Relaxed structures: R-3m Ti8C5(01-12) on Fm-3m TiN(100)

1 cell of Ti8C5(01-12) on 4 of TiN(100), with [2-1-10] along [011]; the film is strained by −1.5% and −2.1% in the plane and +1.3% along its normal. The learned potential PET-MAD placed the film on the substrate, for up to three pairs of terminations. DFT then relaxed up to 6 Å on each side of the interface, with the rest of the substrate held and the rest of the film rigid, and the same atoms of each slab alone.

The interface (15 C, 24 N and 48 Ti atoms), relaxed in r2SCAN+rVV10:
87
Lattice="5.9858 0 0 0 5.9858 0 0 0 38.4" pbc="T T F"
N 0.001 0 7.37
N 2.994 0 7.37
N 0.001 2.993 7.37
N 2.994 2.993 7.37
Ti 1.496 1.494 7.552
Ti 4.489 1.494 7.552
Ti 1.496 4.487 7.552
Ti 4.489 4.487 7.552
N 1.496 1.495 9.533
N 4.489 1.495 9.533
N 1.496 4.488 9.533
N 4.489 4.488 9.533
Ti 2.991 2.991 9.553
Ti 5.984 2.991 9.553
Ti 2.991 5.984 9.553
Ti 5.984 5.984 9.553
Ti 1.494 1.496 11.633
Ti 4.487 1.496 11.633
Ti 1.494 4.489 11.633
Ti 4.487 4.489 11.633
N -0.001 2.992 11.663
N 2.992 2.992 11.663
N -0.001 5.984 11.663
N 2.992 5.984 11.663
N 1.495 1.491 13.749
N 4.488 4.491 13.747
N 4.488 1.491 13.754
Ti 2.993 2.994 13.79
Ti 5.983 2.994 13.79
N 1.495 4.492 13.753
Ti 2.993 5.983 13.762
Ti 5.983 5.984 13.762
Ti 1.495 1.498 15.878
Ti 4.488 1.491 15.89
N 2.99 2.991 15.869
N 5.985 2.991 15.869
Ti 1.495 4.49 15.893
Ti 4.488 4.484 15.872
N 2.993 5.985 15.866
N 5.983 5.985 15.866
Ti 2.999 2.985 17.888
Ti 5.977 2.985 17.888
Ti 2.997 0.003 18.008
Ti 5.979 0.003 18.008
N 1.495 1.511 18.003
N 4.488 1.514 18
N 1.495 4.475 18.004
N 4.488 4.467 18.001
Ti 1.496 4.531 20.024
Ti 1.496 1.446 20.126
Ti 4.489 1.425 20.093
Ti 4.489 4.536 20.128
C 0.009 5.973 20.11
C 2.982 5.973 20.11
Ti 3.024 0.043 22.207
Ti 5.952 0.043 22.207
C 1.496 1.505 22.278
C 4.489 1.512 22.277
Ti 3.02 2.978 22.334
Ti 5.958 2.978 22.334
C 4.489 4.503 22.275
Ti 4.489 1.575 24.383
C 2.993 3.028 24.446
C 5.985 3.026 24.446
Ti 4.489 4.467 24.436
Ti 1.497 1.585 24.452
Ti 1.495 4.481 24.505
C 1.499 1.552 26.625
Ti 0.026 3.068 26.55
Ti 2.964 3.085 26.551
C 1.494 4.543 26.616
C 4.489 4.537 26.63
Ti 0.028 0.028 26.692
Ti 2.965 0.032 26.693
Ti 1.495 4.609 28.746
C 0 0.066 28.797
C 2.992 0.067 28.799
Ti 1.497 1.527 28.768
Ti 4.488 1.518 28.812
Ti 4.488 4.592 28.776
Ti 3.034 0.115 30.865
Ti 5.942 0.114 30.863
Ti 3.034 3.023 30.906
Ti 5.943 3.019 30.906
C 1.496 1.585 31.044
C 4.488 1.575 30.968
C 4.492 4.537 31.038

The strained slab of R-3m Ti8C5(01-12) alone (15 C and 24 Ti atoms), relaxed in r2SCAN+rVV10:
39
Lattice="5.9858 0 0 0 5.9858 0 0 0 25.6" pbc="T T F"
C 0.01 5.964 7.295
C 2.985 5.964 7.295
Ti 1.498 4.575 7.394
Ti 1.498 1.414 7.496
Ti 4.491 1.394 7.453
Ti 4.491 4.533 7.498
Ti 3.02 0.016 9.503
Ti 5.961 0.016 9.503
C 1.498 1.483 9.555
C 4.491 1.49 9.552
Ti 3.027 2.953 9.598
Ti 5.954 2.953 9.598
C 4.491 4.491 9.552
Ti 4.491 1.554 11.65
Ti 1.499 1.567 11.719
C 0 3.007 11.718
C 2.996 3.009 11.718
Ti 4.491 4.444 11.705
Ti 1.497 4.462 11.778
Ti 0.028 3.05 13.822
Ti 2.966 3.066 13.822
C 1.501 1.534 13.896
C 1.496 4.525 13.888
C 4.491 4.518 13.901
Ti 0.03 0.01 13.963
Ti 2.967 0.014 13.964
Ti 1.499 1.509 16.039
Ti 1.497 4.59 16.017
Ti 4.49 4.574 16.047
C 0.002 0.048 16.069
C 2.994 0.048 16.07
Ti 4.49 1.5 16.083
Ti 3.036 0.096 18.136
Ti 5.944 0.096 18.135
C 4.49 1.557 18.24
Ti 3.036 3.004 18.178
Ti 5.945 3.001 18.177
C 1.498 1.566 18.316
C 4.494 4.519 18.309

The interface (15 C, 24 N and 48 Ti atoms), relaxed in r2SCAN+rVV10:
87
Lattice="5.9858 0 0 0 5.9858 0 0 0 38.4" pbc="T T F"
N 0.001 0 7.35
N 2.994 0 7.35
N 0.001 2.993 7.35
N 2.994 2.993 7.35
Ti 1.496 1.494 7.533
Ti 4.489 1.494 7.533
Ti 1.496 4.487 7.533
Ti 4.489 4.487 7.533
N 1.496 1.495 9.514
N 4.489 1.495 9.514
Ti 2.991 2.991 9.534
Ti 5.984 2.991 9.534
N 1.496 4.488 9.514
N 4.489 4.488 9.514
Ti 2.991 5.984 9.534
Ti 5.984 5.984 9.534
Ti 1.494 1.496 11.614
Ti 4.487 1.496 11.614
N -0.001 2.992 11.643
N 2.992 2.992 11.643
Ti 1.494 4.489 11.614
Ti 4.487 4.489 11.614
N -0.001 5.984 11.643
N 2.992 5.984 11.643
N 1.498 1.497 13.737
N 4.484 1.497 13.737
Ti 5.984 2.988 13.746
N 1.499 4.484 13.733
N 4.484 4.484 13.733
Ti 2.991 5.985 13.743
Ti 2.991 2.995 13.75
Ti 5.984 5.981 13.78
Ti 1.49 4.488 15.848
Ti 4.494 4.487 15.848
Ti 1.492 1.491 15.862
Ti 4.492 1.492 15.862
N 2.992 2.99 15.854
N 5.985 2.99 15.868
N 2.992 5.984 15.866
N 5.985 5.985 15.863
Ti 5.985 5.965 17.872
N 1.492 1.488 17.976
N 4.492 1.488 17.976
Ti 2.992 3.005 17.987
Ti 5.985 3.004 18.042
N 1.488 4.493 17.968
N 4.496 4.492 17.968
Ti 2.992 5.965 18.044
Ti 1.527 1.522 20.035
Ti 4.458 1.522 20.035
C 2.992 0.022 20.134
C 2.992 2.981 20.122
C 5.985 2.953 20.136
Ti 1.528 4.451 20.123
Ti 4.457 4.451 20.123
Ti 2.993 3.066 22.224
Ti -0.001 3.065 22.283
C 1.498 4.504 22.276
C 4.487 4.504 22.276
Ti 0 5.948 22.328
Ti 2.993 5.943 22.273
Ti 1.469 4.549 24.379
Ti 4.516 4.549 24.379
C 0 0.034 24.452
C 2.993 0.034 24.453
Ti 1.469 1.503 24.522
Ti 4.517 1.503 24.522
C 0 3.027 24.453
Ti 0 0.106 26.566
Ti 2.993 0.1 26.637
C 1.496 1.548 26.629
C 4.489 1.547 26.628
Ti 0.001 3.001 26.628
Ti 2.993 2.994 26.706
Ti 1.522 1.585 28.738
Ti 4.46 1.587 28.737
C 2.993 0.049 28.798
C 0 3.068 28.803
C 2.993 3.055 28.821
Ti 1.522 4.527 28.826
Ti 4.465 4.529 28.827
Ti 2.991 0.009 30.843
Ti 0.001 3.117 30.85
Ti 2.993 3.135 30.911
Ti 5.984 5.971 30.951
C 1.491 4.562 31.066
C 4.493 4.561 31.066

The strained slab of R-3m Ti8C5(01-12) alone (15 C and 24 Ti atoms), relaxed in r2SCAN+rVV10:
39
Lattice="5.9858 0 0 0 5.9858 0 0 0 25.6" pbc="T T F"
C 0.004 2.932 7.297
C 2.997 2.967 7.313
C 2.997 5.982 7.275
Ti 1.551 1.511 7.376
Ti 4.443 1.511 7.376
Ti 1.541 4.424 7.45
Ti 4.454 4.424 7.45
Ti 0.004 3.015 9.544
Ti 2.997 3.015 9.489
C 1.5 4.471 9.518
C 4.495 4.471 9.518
Ti 2.997 5.92 9.529
Ti 0.004 5.912 9.572
Ti 1.473 4.519 11.623
Ti 4.522 4.518 11.623
C 0.004 0.006 11.703
C 2.997 0.007 11.699
C 0.004 2.999 11.708
Ti 1.472 1.478 11.781
Ti 4.523 1.478 11.781
Ti 0.004 0.077 13.818
Ti 2.997 0.071 13.889
C 1.5 1.519 13.882
C 4.494 1.519 13.881
Ti 0.005 2.972 13.88
Ti 2.997 2.965 13.958
Ti 1.526 1.556 15.991
Ti 4.465 1.558 15.989
C 2.997 0.021 16.05
C 0.004 3.039 16.055
C 2.997 3.026 16.073
Ti 1.526 4.498 16.078
Ti 4.47 4.501 16.079
Ti 0.005 3.088 18.102
Ti 2.995 5.966 18.095
Ti 2.997 3.107 18.163
Ti 0.003 5.943 18.203
C 1.495 4.534 18.318
C 4.498 4.532 18.318
